Relaxed surfaces of SiSeCu (P-3m1)

Miller indices refer to the conventional cell with roughly a = 3.9 Å, c = 8.6 Å. A slab's termination, or an adsorbate's site, needn't be the most stable one. Unless it was free, the lattice is the bulk crystal's, which may come from another functional.

A (0001) slab (4 Cu, 4 Se and 4 Si atoms), relaxed in r2SCAN+rVV10 with the first 4 atoms held:
12
Lattice="4.001 0 0 -2.0005 3.465 0 0 0 28.8864" pbc="T T F"
Se 0 2.31 12.856
Cu 2 1.155 13.269
Cu 0 2.31 15.618
Se 2 1.155 16.03
Cu 0 2.31 7.441
Se 2 1.155 7.466
Si 2 1.155 9.831
Si 0 2.31 10.494
Si 2 1.155 18.392
Si 0 2.31 19.055
Cu 2 1.155 21.445
Se 0 2.31 21.421
